Relaxed structures from a DFT study of these cases:
- a 2-atom Au cluster on bare β-Mo2N(001)
- a single Au adatom on bare β-Mo2N(001)
- a 3-atom Au cluster on bare β-Mo2N(001)
- a 4-atom Au cluster on bare β-Mo2N(001)
- a 5-atom Au cluster on bare β-Mo2N(001)
- a 6-atom Au cluster on bare β-Mo2N(001)

They can include metastable forms and reference structures, such as a clean host or a free molecule. Learned potentials proposed many of the starting structures, and made any amorphous part.

A slab (Au6Mo64N32), relaxed in PBEsol with the first 48 atoms held:
102
Lattice="12.0144 0 0 0 12.0144 0 0 0 24.9" pbc="T T F"
Mo 3.004 0 2
Mo 9.011 0 2
Mo 0 3.004 2
Mo 6.007 3.004 2
Mo 3.004 6.007 2
Mo 9.011 6.007 2
Mo 0 9.011 2
Mo 6.007 9.011 2
N 4.505 1.502 2.11
N 10.513 1.502 2.11
N 1.502 4.505 2.11
N 7.509 4.505 2.11
N 4.505 7.509 2.11
N 10.513 7.509 2.11
N 1.502 10.513 2.11
N 7.509 10.513 2.11
Mo 0 0 2.221
Mo 6.007 0 2.221
Mo 3.004 3.004 2.221
Mo 9.011 3.004 2.221
Mo 0 6.007 2.221
Mo 6.007 6.007 2.221
Mo 3.004 9.011 2.221
Mo 9.011 9.011 2.221
Mo 1.502 1.502 3.975
Mo 7.509 1.502 3.975
Mo 4.505 4.505 3.975
Mo 10.513 4.505 3.975
Mo 1.502 7.509 3.975
Mo 7.509 7.509 3.975
Mo 4.505 10.513 3.975
Mo 10.513 10.513 3.975
N 3.004 0 4.085
N 9.011 0 4.085
N 0 3.004 4.085
N 6.007 3.004 4.085
N 3.004 6.007 4.085
N 9.011 6.007 4.085
N 0 9.011 4.085
N 6.007 9.011 4.085
Mo 4.505 1.502 4.196
Mo 10.513 1.502 4.196
Mo 1.502 4.505 4.196
Mo 7.509 4.505 4.196
Mo 4.505 7.509 4.196
Mo 10.513 7.509 4.196
Mo 1.502 10.513 4.196
Mo 7.509 10.513 4.196
Mo 0.001 0 6.143
Mo 6.007 0 6.097
N 1.503 1.502 6.053
N 7.516 1.502 6.055
N 4.507 4.508 6.065
N 10.512 4.498 6.055
Mo 0 6.008 6.098
Mo 6.006 6.008 6.072
N 1.503 7.516 6.056
N 7.507 7.507 6.065
N 4.498 10.512 6.055
N 10.512 10.511 6.053
Mo 3.015 3.014 6.154
Mo 6.009 3.004 6.249
Mo 9.012 3.002 6.172
Mo 3.004 6.01 6.249
Mo 9.011 6.006 6.249
Mo 3.002 9.012 6.173
Mo 6.005 9.011 6.249
Mo 9.001 8.999 6.154
Mo 9.043 0.03 6.251
Mo 11.985 2.972 6.251
Mo 0.029 9.041 6.252
Mo 2.973 11.985 6.252
Mo 10.516 1.498 7.949
Mo 1.499 4.526 7.95
Mo 1.498 10.516 7.949
Mo 7.488 10.516 7.949
Mo 1.488 1.487 8.018
Mo 4.53 1.5 7.951
Mo 7.49 1.534 8.042
Mo 10.482 4.525 8.042
Mo 1.535 7.489 8.042
Mo 10.514 7.484 7.951
Mo 4.526 10.48 8.042
Mo 10.527 10.527 8.018
Mo 4.426 4.426 8.07
Mo 7.491 4.523 8.057
N 6.005 6.01 8.095
Mo 4.521 7.494 8.059
Mo 7.59 7.59 8.07
N 6.008 0 8.191
N 0 6.007 8.192
N 0 0 8.324
N 2.946 2.945 8.273
N 9.052 2.964 8.294
N 2.963 9.052 8.295
N 9.07 9.069 8.273
Au 5.896 2.883 9.869
Au 2.872 5.882 9.87
Au 9.131 6.118 9.869
Au 6.132 9.142 9.87
Au 6.916 5.098 10.835
Au 5.019 6.995 10.873

A slab (Au6Mo64N32, net moment 0.1 μB), relaxed in r2SCAN+rVV10 with the first 48 atoms held:
102
Lattice="12.0144 0 0 0 12.0144 0 0 0 24.9" pbc="T T F"
Mo 3.004 0 2
Mo 9.011 0 2
Mo 0 3.004 2
Mo 6.007 3.004 2
Mo 3.004 6.007 2
Mo 9.011 6.007 2
Mo 0 9.011 2
Mo 6.007 9.011 2
N 4.505 1.502 2.11
N 10.513 1.502 2.11
N 1.502 4.505 2.11
N 7.509 4.505 2.11
N 4.505 7.509 2.11
N 10.513 7.509 2.11
N 1.502 10.513 2.11
N 7.509 10.513 2.11
Mo 0 0 2.221
Mo 6.007 0 2.221
Mo 3.004 3.004 2.221
Mo 9.011 3.004 2.221
Mo 0 6.007 2.221
Mo 6.007 6.007 2.221
Mo 3.004 9.011 2.221
Mo 9.011 9.011 2.221
Mo 1.502 1.502 3.975
Mo 7.509 1.502 3.975
Mo 4.505 4.505 3.975
Mo 10.513 4.505 3.975
Mo 1.502 7.509 3.975
Mo 7.509 7.509 3.975
Mo 4.505 10.513 3.975
Mo 10.513 10.513 3.975
N 3.004 0 4.085
N 9.011 0 4.085
N 0 3.004 4.085
N 6.007 3.004 4.085
N 3.004 6.007 4.085
N 9.011 6.007 4.085
N 0 9.011 4.085
N 6.007 9.011 4.085
Mo 4.505 1.502 4.196
Mo 10.513 1.502 4.196
Mo 1.502 4.505 4.196
Mo 7.509 4.505 4.196
Mo 4.505 7.509 4.196
Mo 10.513 7.509 4.196
Mo 1.502 10.513 4.196
Mo 7.509 10.513 4.196
Mo 6.005 6.006 6.048
Mo 6.006 0 6.096
N 1.506 1.505 6.074
N 7.514 1.5 6.07
N 4.511 4.511 6.085
N 10.51 4.495 6.069
Mo 0 6.007 6.096
N 1.5 7.514 6.07
N 7.499 7.499 6.087
N 4.495 10.51 6.069
N 10.506 10.505 6.074
Mo 0.001 0 6.166
Mo 3.022 3.02 6.183
Mo 9.011 3.002 6.196
Mo 3.002 9.011 6.197
Mo 8.993 8.992 6.183
Mo 9.044 0.032 6.284
Mo 6.013 3.007 6.282
Mo 11.981 2.969 6.285
Mo 3.007 6.013 6.282
Mo 9.003 5.998 6.281
Mo 0.032 9.041 6.285
Mo 5.998 9.003 6.282
Mo 2.971 11.981 6.286
Mo 4.533 1.498 7.971
Mo 10.515 1.499 7.972
Mo 1.495 4.529 7.969
Mo 10.516 7.481 7.971
Mo 1.499 10.515 7.972
Mo 7.485 10.519 7.968
Mo 1.478 1.476 8.053
Mo 7.489 1.551 8.07
Mo 4.392 4.393 8.106
Mo 7.481 4.534 8.059
Mo 10.464 4.527 8.07
N 6.003 6.01 8.082
Mo 1.552 7.487 8.071
Mo 4.529 7.485 8.059
Mo 7.623 7.623 8.106
Mo 4.529 10.463 8.07
Mo 10.539 10.537 8.052
N 6.008 0 8.199
N 0 6.007 8.2
N 2.921 2.92 8.325
N 9.048 2.968 8.342
N 2.967 9.049 8.344
N 9.095 9.094 8.325
N 0 0 8.38
Au 5.865 2.869 9.937
Au 2.853 5.846 9.939
Au 9.147 6.151 9.937
Au 6.17 9.163 9.94
Au 6.913 5.103 10.86
Au 4.999 7.018 10.904

A slab (Au6Mo64N32), relaxed in RPBE with the first 48 atoms held:
102
Lattice="12.0144 0 0 0 12.0144 0 0 0 24.9" pbc="T T F"
Mo 3.004 0 2
Mo 9.011 0 2
Mo 0 3.004 2
Mo 6.007 3.004 2
Mo 3.004 6.007 2
Mo 9.011 6.007 2
Mo 0 9.011 2
Mo 6.007 9.011 2
N 4.505 1.502 2.11
N 10.513 1.502 2.11
N 1.502 4.505 2.11
N 7.509 4.505 2.11
N 4.505 7.509 2.11
N 10.513 7.509 2.11
N 1.502 10.513 2.11
N 7.509 10.513 2.11
Mo 0 0 2.221
Mo 6.007 0 2.221
Mo 3.004 3.004 2.221
Mo 9.011 3.004 2.221
Mo 0 6.007 2.221
Mo 6.007 6.007 2.221
Mo 3.004 9.011 2.221
Mo 9.011 9.011 2.221
Mo 1.502 1.502 3.975
Mo 7.509 1.502 3.975
Mo 4.505 4.505 3.975
Mo 10.513 4.505 3.975
Mo 1.502 7.509 3.975
Mo 7.509 7.509 3.975
Mo 4.505 10.513 3.975
Mo 10.513 10.513 3.975
N 3.004 0 4.085
N 9.011 0 4.085
N 0 3.004 4.085
N 6.007 3.004 4.085
N 3.004 6.007 4.085
N 9.011 6.007 4.085
N 0 9.011 4.085
N 6.007 9.011 4.085
Mo 4.505 1.502 4.196
Mo 10.513 1.502 4.196
Mo 1.502 4.505 4.196
Mo 7.509 4.505 4.196
Mo 4.505 7.509 4.196
Mo 10.513 7.509 4.196
Mo 1.502 10.513 4.196
Mo 7.509 10.513 4.196
N 1.505 1.505 6.121
N 7.516 1.501 6.119
N 4.508 4.508 6.127
N 10.513 4.499 6.119
N 1.501 7.516 6.118
N 7.507 7.506 6.127
N 4.499 10.513 6.118
N 10.509 10.51 6.121
Mo 0 0.001 6.234
Mo 6.008 -0.001 6.214
Mo 0.001 6.007 6.214
Mo 6.008 6.007 6.214
Mo 9.034 0.02 6.339
Mo 3.015 3.015 6.252
Mo 6.007 3 6.333
Mo 9.007 3.008 6.259
Mo 11.995 2.981 6.339
Mo 3 6.006 6.332
Mo 9.015 6.007 6.333
Mo 0.019 9.033 6.339
Mo 3.007 9.008 6.257
Mo 6.008 9.015 6.332
Mo 8.999 9 6.252
Mo 2.981 11.995 6.339
Mo 1.482 1.482 8.126
Mo 4.541 1.527 8.089
Mo 7.472 1.534 8.146
Mo 10.517 1.498 8.061
Mo 1.53 4.543 8.091
Mo 10.481 4.543 8.147
Mo 1.536 7.47 8.146
Mo 10.487 7.473 8.089
Mo 1.497 10.518 8.06
Mo 4.544 10.478 8.146
Mo 7.472 10.484 8.091
Mo 10.533 10.533 8.125
Mo 4.442 4.442 8.175
Mo 7.508 4.507 8.168
Mo 4.503 7.511 8.158
Mo 7.572 7.572 8.175
N 6.004 6.01 8.281
N 6.007 -0.001 8.364
N 2.947 2.946 8.419
N 9.054 2.96 8.425
N 0.001 6.007 8.363
N 2.959 9.056 8.424
N 9.068 9.067 8.419
N 0 0 8.486
Au 5.948 2.961 10.109
Au 2.973 5.954 10.113
Au 9.053 6.066 10.109
Au 6.061 9.041 10.113
Au 6.933 5.082 11.462
Au 4.995 7.02 11.561
